Relaxed structures: amorphous Hf54Si35La11 oxide

A learned potential made each cell by melting and quenching, and DFT then relaxed it at 0 K.

A cell of the glass, with its volume free (Hf18La4O66Si12), relaxed in r2SCAN+rVV10:
100
Lattice="10.8724 0 0 0 10.8724 0 0 0 10.8724" pbc="T T T"
O 1.524 8.995 0.098
Si 3.17 9.029 0.135
O 5.822 4.366 0.285
O 10.56 5.217 0.461
O 8.059 6.088 0.511
O 6.722 9.04 0.588
La 5.808 6.912 0.652
Si 1.261 5.446 0.843
O 10.47 1.237 1.221
O 8.372 3.272 1.177
O 6.241 1.283 1.252
Hf 0.066 8.429 1.527
O 3.741 8.733 1.616
O 1.369 6.856 1.67
Hf 7.337 10.513 1.725
O 1.777 4.318 1.84
Hf 6.153 3.213 1.983
Hf 8.953 5.086 1.994
Hf 4.283 0.661 2.077
O 4.298 2.616 2.14
O 2.318 0.506 2.23
O 9.011 9.363 2.289
O 4.498 6.225 2.506
O 9.69 7.064 2.632
Si 10.272 1.19 2.813
O 8.602 1.152 2.928
O 7.087 4.924 2.904
O 5.744 10.204 2.922
Hf 3.055 7.54 3.121
O 7.135 7.556 3.311
Si 8.633 8.121 3.341
O 1.298 8.702 3.323
O 0.307 2.354 3.542
O 10.129 4.613 3.722
O 10.851 10.851 3.735
O 6.354 2.148 3.841
Hf 1.385 4.249 3.774
Hf 1.916 1.013 4.038
Hf 5.755 6.106 4.107
O 4.006 0.67 4.18
Si 7.729 1.467 4.326
O 2.655 2.855 4.423
O 2.307 6.054 4.356
O 4.967 4.352 4.49
O 4.481 7.981 4.465
O 9.086 8.733 4.776
O 7.549 10.849 4.922
Hf 5.502 9.965 4.964
O 8.583 2.537 5.084
Hf 0.252 9.134 5.095
Hf 4.621 2.546 5.228
O 10.85 7.211 5.57
Hf 9.84 3.871 5.7
O 1.897 10.671 5.655
O 0.865 4.548 5.824
O 5.578 0.851 6.122
O 6.642 8.726 6.054
O 6.198 5.926 6.226
Hf 1.541 6.363 6.233
O 4.211 9.56 6.579
Hf 8.338 9.745 6.627
O 6.257 3.205 6.745
O 1.779 8.495 6.697
O 10.335 10.09 6.654
O 10.65 2.391 6.816
Si 2.681 9.849 6.793
O 3.498 2.585 6.92
O 8.51 4.826 6.875
Si 6.872 4.676 7.019
O 8.457 1.039 7.406
O 3.081 6.31 7.801
La 5.25 7.697 7.754
Hf 6.451 1.264 7.868
Si 9.841 1.736 8.029
O 8.996 8.437 8.142
O 6.995 10.121 8.266
O 2.477 10.377 8.346
Si 3.089 3.065 8.385
O 0.597 6.408 8.402
O 1.867 4.118 8.453
O 6.657 4.948 8.663
O 4.839 0.66 8.813
La 0.269 9.194 8.779
Si 2.001 5.679 8.862
O 10.363 0.652 9.142
O 9.465 2.984 9.095
O 4.398 3.746 9.082
Si 3.382 0.488 9.346
O 2.582 1.874 9.389
La 9.066 5.944 9.365
O 6.873 7.464 9.375
O 6.798 2.483 9.509
Si 5.904 3.819 9.644
Hf 7.904 9.149 9.789
O 4.002 8.165 9.936
O 2.255 5.729 10.45
O 9.785 8.41 10.664
O 8.219 0.128 10.776
Hf 9.132 1.886 10.753
O 3.524 10.667 10.829

A cell of the glass, with its volume free (Hf19La4O68Si12), relaxed in r2SCAN+rVV10:
103
Lattice="11.0181 0 0 0 11.0181 0 0 0 11.0181" pbc="T T T"
La 9.019 7.55 0.027
Si 3.864 9.352 0.069
O 10.959 2.044 0.183
O 6.673 0.375 0.281
O 4.082 10.905 0.475
Si 0.987 9.278 0.603
O 8.561 2.469 0.725
Hf 10.301 3.853 0.678
O 10.949 6.005 0.688
O 2.758 6.374 0.881
O 1.091 10.874 0.93
O 7.322 8.856 1.103
O 6.551 4.364 1.303
O 4.332 8.423 1.325
O 4.862 2.23 1.427
Si 7.176 10.365 1.568
O 8.607 0.067 1.763
O 1.101 8.19 1.796
Si 5.956 3.214 2.223
O 0.739 4.273 2.174
O 9.158 6.758 2.193
O 9.2 3.874 2.586
Hf 0.036 6.263 2.678
Hf 3.014 7.724 2.714
Hf 4.242 0.687 2.766
Hf 8.824 1.755 2.798
O 4.435 6.216 2.828
O 6.086 10.517 2.823
O 2.478 1.776 2.932
O 6.889 2.102 2.897
La 7.046 6.904 2.887
Hf 1.044 0.227 2.979
O 10.599 9.96 3.053
O 2.911 10.073 3.153
O 10.861 1.809 3.283
O 5.275 3.85 3.544
Hf 1.282 3.264 3.784
O 1.721 6.687 3.845
Si 4.266 5.021 3.926
O 8.259 9.008 3.902
O 2.876 4.319 4.234
Si 9.088 4.398 4.172
O 10.493 7.626 4.182
Si 9.841 9.122 4.175
O 10.656 4.879 4.42
O 7.962 5.467 4.427
O 8.443 0.504 4.466
O 3.817 8.182 4.635
O 4.427 0.789 4.696
O 8.723 2.951 4.901
O 6.31 8.039 4.905
O 1.341 0.128 4.998
Hf 6.888 10.108 4.974
O 4.8 5.795 5.284
Hf 3.078 10.063 5.428
Si 4.968 7.434 5.544
Si 8.438 1.551 5.748
Hf 0.817 7.171 5.68
O 10.287 9.633 5.658
O 0.982 2.827 5.911
O 5.145 10.004 6.23
O 6.919 1.208 6.254
O 1.856 8.696 6.257
O 1.636 5.513 6.456
O 9.72 1.304 6.674
O 7.863 9.692 6.706
Hf 0.65 0.75 6.805
Hf 4.861 1.135 6.84
O 10.104 7.159 6.808
Si 0.934 4.124 6.923
O 2.853 0.429 6.965
O 4.917 7.434 7.149
O 4.736 2.964 7.296
Hf 9.611 9.044 7.447
O 10.478 4.36 7.527
La 4.204 5.07 7.652
O 2.064 3.739 8.081
O 10.933 10.409 8.224
Hf 9.35 5.832 8.262
La 6.178 9.064 8.264
O 7.426 5.267 8.356
O 5.196 0.374 8.747
O 8.429 7.967 8.73
O 0.839 1.645 8.804
O 3.105 6.423 9.319
O 10.89 6.778 9.275
Si 1.74 2.866 9.435
O 8.846 0.65 9.799
O 4.965 4.794 9.931
O 6.69 2.482 10.009
O 4.692 8.559 9.953
Hf 10.787 0.395 10.138
O 3.099 2.306 10.055
Hf 6.97 4.675 10.247
O 1.029 4.078 10.303
O 9.084 4.888 10.312
Hf 1.403 6.075 10.308
Hf 4.851 1.473 10.378
Si 7.806 1.476 10.714
O 2.301 9.038 10.674
O 10.644 9.33 10.748
Hf 4.487 6.568 10.819
O 6.596 6.557 10.953

A cell of the glass, with its volume free (Hf18La4O66Si12), relaxed in r2SCAN+rVV10:
100
Lattice="11.0829 0 0 0 11.0829 0 0 0 11.0829" pbc="T T T"
Si 8.842 7.336 0.023
O 0.563 2 0.138
O 1.418 4.492 0.146
Si 3.827 7.782 0.295
O 8.88 8.906 0.483
O 9.253 0.733 0.554
O 4.503 1.955 0.601
O 6.533 3.447 0.636
Hf 2.419 2.719 0.682
Hf 1.308 10 0.837
O 3.272 9.214 0.87
O 6.185 10.324 0.892
Hf 4.371 11.043 0.911
Si 10.39 1.812 1.094
Hf 0.709 6.16 1.061
O 3.837 4.441 1.177
Hf 8.152 4.428 1.214
O 8.085 6.468 1.247
O 2.388 0.564 1.341
O 0.85 8.158 1.331
O 4.608 7 1.48
Hf 7.986 10.371 1.522
O 9.7 3.165 1.683
Si 3.804 5.734 2.167
O 10.883 1.109 2.488
O 2.307 6.234 2.619
O 2.421 2.647 2.688
La 5.395 3.101 2.735
O 10.743 6.397 2.818
O 4.675 0.697 2.873
O 1.147 10.048 2.928
O 7.608 4.025 3.135
O 7.925 9.071 3.118
O 7.723 0.595 3.172
Hf 1.647 0.967 3.425
Hf 0.885 8.074 3.397
O 4.638 5.272 3.494
La 8.717 6.973 3.847
La 9.316 2.186 4.02
Si 4.697 0.438 4.464
O 2.422 8.102 4.598
O 10.503 8.401 4.669
Hf 7.551 10.235 4.712
O 3.125 0.174 4.865
O 0.534 1.726 4.911
O 5.54 10.228 4.868
O 1.965 4.168 5.043
O 5.31 1.799 5.167
La 3.323 5.976 5.317
O 9.304 11.072 5.281
O 10.19 4.242 5.398
O 8.191 8.641 5.846
O 7.915 3.168 6.008
Si 0.7 4.337 5.986
Hf 2.82 9.414 6.038
O 1.025 10.346 5.987
O 8.322 5.973 6.094
O 4.338 7.987 6.175
O 0.838 5.968 6.309
Hf 10.238 9.66 6.335
Si 8.851 4.469 6.364
Hf 0.923 1.332 6.845
O 7.094 0.331 6.896
Hf 6.295 2.279 6.912
O 5.319 4.103 6.999
O 0.719 3.299 7.224
O 1.873 8.152 7.401
O 10.341 7.68 7.509
Si 0.749 6.987 7.608
O 10.643 0.27 7.735
Hf 8.195 7.508 7.668
O 4.093 10.087 7.684
O 2.58 1.036 7.809
O 6.263 6.544 7.783
O 9.186 4.42 7.929
O 3.775 6.039 7.97
O 6.603 9.019 8.039
Si 5.26 5.302 8.067
Hf 4.816 8.134 8.066
O 8.925 9.688 8.068
Si 7.421 10.417 8.147
O 5.067 1.511 8.471
Si 3.837 0.393 8.551
O 7.109 2.988 8.794
O 1.108 5.992 8.827
Si 8.699 3.418 9.135
O 9.583 2.099 9.224
O 7.603 0.064 9.555
Hf 9.71 0.147 9.551
O 5.178 4.903 9.639
O 8.215 7.24 9.612
Hf 2.665 5.177 9.722
O 3.261 3.225 9.846
O 4.638 8.042 10.038
Hf 5.354 2.963 10.121
O 3.703 11.058 10.077
O 8.761 4.311 10.432
O 0.177 10.301 10.385
O 10.287 6.612 11.025
O 2.579 6.791 10.978

A cell of the glass, with its volume free (Hf19La4O68Si12), relaxed in r2SCAN+rVV10:
103
Lattice="11.1197 0 0 0 11.1197 0 0 0 11.1197" pbc="T T T"
Hf 9.17 3.927 0.132
Hf 3.276 1.871 0.324
O 10.756 2.788 0.369
O 6.386 6.132 0.503
O 2.047 0.159 0.641
Si 7.383 1.449 0.709
O 10.285 8.319 0.836
Hf 3.694 9.785 0.794
O 7.686 9.166 1.033
O 9.882 5.595 1.105
Hf 4.621 6.545 1.382
O 4.392 0.484 1.534
O 8.692 1.01 1.598
La 1.318 4.666 1.562
Si 9.018 8.613 1.734
O 6.353 2.007 1.852
O 4.7 8.394 1.861
O 2.297 2.24 2.044
O 8.134 4.019 2.009
O 11.057 0.447 2.107
O 2.621 6.72 2.077
O 2.234 9.469 2.317
O 4.636 4.89 2.657
Si 9.583 0.365 2.803
O 8.635 7.473 2.868
O 9.204 9.882 2.861
Hf 1.912 0.428 2.953
Si 2.235 7.996 3.045
Hf 6.458 3.722 3.121
Hf 9.075 5.439 3.105
Hf 5.304 0.879 3.362
O 10.993 4.965 3.369
O 0.702 7.766 3.561
O 4.525 2.745 3.782
Si 3.804 4.199 4.008
O 2.219 4.276 4.019
O 6.372 10.444 4.041
O 3.653 11.076 3.99
O 7.17 5.325 4.057
O 9.424 0.861 4.335
O 3.261 8.093 4.276
O 1.089 1.745 4.415
O 6.894 2.267 4.442
O 6.339 7.862 4.361
Hf 7.952 9.013 4.424
O 0.746 10.175 4.623
O 9.303 3.832 4.665
Hf 0.292 3.7 4.868
Si 0.247 8.593 4.898
Hf 4.704 9.264 4.983
O 9.779 8.501 5.1
O 4.542 4.92 5.243
Hf 5.905 6.328 5.584
Hf 8.462 2.302 5.714
Hf 0.401 0.546 5.955
O 1.057 7.963 6.143
O 10.503 2.293 6.386
O 4.831 7.733 6.439
O 7.551 9.27 6.352
O 0.404 4.838 6.462
O 4.321 10.344 6.517
O 7.254 5.888 6.937
O 7.846 0.748 6.953
O 1.795 0.817 7.323
O 10.527 10.577 7.287
O 7.714 3.322 7.44
Hf 1.08 6.512 7.455
Si 7.624 10.367 7.484
Si 7.016 4.696 7.979
O 3.571 2.552 8.159
O 5.435 4.427 8.245
La 4.236 9.063 8.358
O 6.311 10.381 8.438
La 0.129 3.337 8.502
O 1.989 4.784 8.518
Si 2.715 1.241 8.566
O 10.839 7.199 8.61
O 2.591 7.251 8.587
La 6.011 1.683 8.848
O 8.638 10.034 8.812
Si 10.131 10.78 8.825
O 10.097 1.233 9.319
O 6.143 7.594 9.331
O 3.728 0.303 9.403
Hf 3.721 4.253 9.36
O 7.507 5.12 9.499
O 10.069 4.859 9.741
O 1.654 1.714 9.79
O 11.006 10.219 10.066
Si 7.013 6.534 10.174
Si 2.472 7.11 10.212
O 8.355 7.447 10.326
Hf 7.054 9.386 10.29
O 4.847 2.761 10.48
Hf 10.324 6.869 10.495
O 3.783 6.168 10.639
O 5.153 9.519 10.626
O 2.645 8.628 10.667
O 6.923 0.305 10.812
O 7.728 2.625 10.763
O 1.174 6.407 10.857
O 2.644 3.767 11.035
Hf 0.23 0.802 11.098

A cell of the glass, with its volume free (Hf19La4O68Si12), relaxed in r2SCAN+rVV10:
103
Lattice="11.0371 0 0 0 11.0371 0 0 0 11.0371" pbc="T T T"
O 8.558 8.03 0.138
Hf 0.592 0.287 0.252
O 1.788 1.894 0.265
Hf 4.232 1.598 0.552
O 10.191 3.311 0.574
Si 9.836 8.797 0.809
O 4.739 10.52 0.842
Si 5.346 9.01 0.942
O 9.621 10.441 1.026
Si 1.708 5.794 1.241
O 3.291 5.418 1.322
O 6.084 1.629 1.639
O 4.163 8.058 1.581
O 1.785 10.46 1.584
O 1.35 7.31 1.729
O 11.031 1.213 2.144
O 6.513 9.26 2.059
O 6.149 5.485 2.16
O 0.845 4.932 2.276
O 9.958 8.202 2.314
O 3.59 1.58 2.412
O 9.491 5.397 2.498
Hf 10.33 3.518 2.591
Hf 2.611 8.894 2.618
Hf 5.68 0.034 2.787
Hf 9.309 0.366 2.848
O 8.71 2.27 2.835
Hf 4.455 6.234 2.833
La 7.688 7.011 2.963
Hf 1.874 1.158 3.24
Hf 10.967 6.57 3.334
O 4.057 10.031 3.488
La 6.458 3.323 3.612
O 0.894 2.852 3.795
O 2.851 7.349 3.837
O 7.539 10.931 3.778
O 4.274 4.535 3.945
O 5.605 7.413 4.02
O 1.654 10.236 4.242
O 10.179 10.671 4.493
O 5.363 0.992 4.627
O 7.572 5.025 4.581
O 1.208 5.667 4.673
O 9.429 6.762 4.714
O 10.041 4.163 4.831
O 2.683 1.327 5.018
O 0.459 8.197 4.995
Si 0.343 9.814 5.18
Si 8.965 5.315 5.317
Hf 3.688 10.724 5.443
O 7.708 2.331 5.585
Hf 0.917 3.758 5.627
Si 4.129 4.635 5.554
Hf 6.992 0.294 5.728
Hf 2.003 7.094 5.867
Hf 5.228 7.902 5.93
O 3.262 8.769 5.942
O 3.853 6.185 5.962
O 5.666 9.873 6.031
O 2.889 3.795 6.144
O 5.484 4.085 6.228
O 6.805 6.858 6.438
O 0.327 10.126 6.8
O 0.491 2.227 6.857
O 9.028 5.335 6.962
O 0.666 5.421 7.042
O 8.437 10.794 7.135
Si 7.476 2.564 7.186
O 3.279 0.196 7.404
O 6.283 1.432 7.372
Hf 10.452 0.891 7.726
O 8.922 2.186 7.857
La 4.169 2.582 7.884
Hf 6.311 5.639 7.885
Si 10.349 5.582 7.944
O 4.874 7.419 7.965
O 2.065 7.825 8.033
O 7.097 3.741 8.253
O 10.357 7.135 8.485
O 4.613 4.866 8.612
Si 8.268 10.387 8.742
Si 3.567 7.817 8.835
Hf 0.334 8.78 8.809
O 7.561 8.952 8.865
Si 3.116 10.754 8.939
O 9.897 10.174 8.99
O 10.274 4.416 9.081
O 2.38 3.542 9.159
O 3.81 9.355 9.299
O 1.534 10.577 9.408
O 7.31 6.357 9.469
O 7.789 0.508 9.742
O 3.857 0.92 9.71
O 10.711 1.554 9.663
Si 7.378 7.849 10.037
O 3.398 6.87 10.093
La 8.385 2.684 10.177
Hf 0.652 3.365 10.153
Hf 3.501 4.861 10.234
O 1.374 5.211 10.806
O 5.97 8.199 10.753
O 0.091 8.82 10.839
O 4.683 3.349 10.867

A cell of the glass, with its volume free (Hf18La4O66Si12), relaxed in r2SCAN+rVV10:
100
Lattice="10.7244 0 0 0 10.7244 0 0 0 10.7244" pbc="T T T"
O 0.557 0.947 0.131
Hf 5.934 10.091 0.108
O 7.878 6.517 0.194
Si 4.11 3.086 0.281
O 7.741 2.689 0.362
O 7.894 10.719 0.531
O 2.575 3.499 0.644
O 2.173 9.116 0.603
Hf 0.768 2.753 0.748
O 4.382 1.536 0.756
O 5.191 4.149 0.848
Hf 8.555 8.528 0.78
Hf 7.084 4.733 0.925
Si 0.272 5.843 1.079
O 10.296 4.393 1.288
O 10.086 7.166 1.308
Si 7.795 1.389 1.362
O 4.209 7.243 1.529
O 6.496 8.697 1.617
O 4.328 10.168 1.864
Si 2.738 9.717 1.971
O 6.363 1.096 2.122
O 1.533 6.109 2.11
Si 5.608 7.561 2.319
O 2.112 0.428 2.394
Si 4.715 1.106 2.419
O 6.502 6.211 2.373
O 8.96 1.523 2.463
O 8.859 9.258 2.6
O 7.714 4.105 2.744
O 3.905 2.513 2.866
O 0.544 2.417 2.96
O 2.432 8.678 3.179
Hf 3.073 6.637 3.297
Si 1.107 1.007 3.538
O 4.34 5.085 3.472
La 10.349 7.55 3.704
O 4.984 7.761 3.824
Hf 9.259 3.413 3.863
O 0.083 10.549 3.95
Si 4.13 3.592 4.02
Hf 8.672 0.038 4.066
O 4.834 0.622 4.068
O 10.064 5.325 4.188
Hf 6.595 5.356 4.347
O 7.815 1.855 4.616
O 7.942 6.889 4.732
O 5.532 3.325 4.791
O 2.018 1.147 4.897
O 2.882 3.654 5.093
O 2.407 6.733 5.127
O 9.198 9.084 5.074
La 3.804 9.421 5.137
O 7.969 4.311 5.325
O 6.972 10.162 5.315
Hf 6.135 1.413 5.506
O 10.276 3.367 5.696
Si 2.511 2.295 5.934
O 9.73 0.808 5.962
O 5.664 5.898 5.984
O 1.768 9.185 6.14
Hf 9.462 5.333 6.237
O 10.576 7.423 6.164
Hf 7.701 8.247 6.173
Hf 10.633 9.754 6.288
O 3.968 1.848 6.503
Hf 1.685 7.194 7.018
O 1.563 2.485 7.184
O 4.818 10.268 7.198
Hf 10.281 2.207 7.326
O 3.72 7.87 7.305
O 6.224 2.324 7.375
O 8.223 6.552 7.422
La 4.71 4.681 7.467
O 6.274 8.217 7.607
O 8.896 9.316 7.579
O 0.261 5.471 7.658
O 8.89 3.548 7.853
Si 4.83 8.821 7.983
O 0.131 0.023 8.14
Hf 4.412 1.223 8.423
O 2.531 5.401 8.401
O 8.768 1.085 8.759
O 1.508 8.265 8.775
Si 9.325 10.291 8.799
Hf 7.45 2.677 8.937
Si 1.041 4.871 8.939
O 2.802 0.415 9.109
Hf 7.06 6.759 9.067
O 5.127 6.353 9.156
O 4.256 3.047 9.361
O 0.549 3.415 9.437
O 6.988 4.59 9.433
O 6.083 0.868 9.502
O 4.606 9.101 9.582
Hf 1.304 10.115 9.778
O 7.202 8.736 9.905
O 9.846 9.435 10.084
La 3.174 7.065 10.16
O 0.905 5.854 10.284
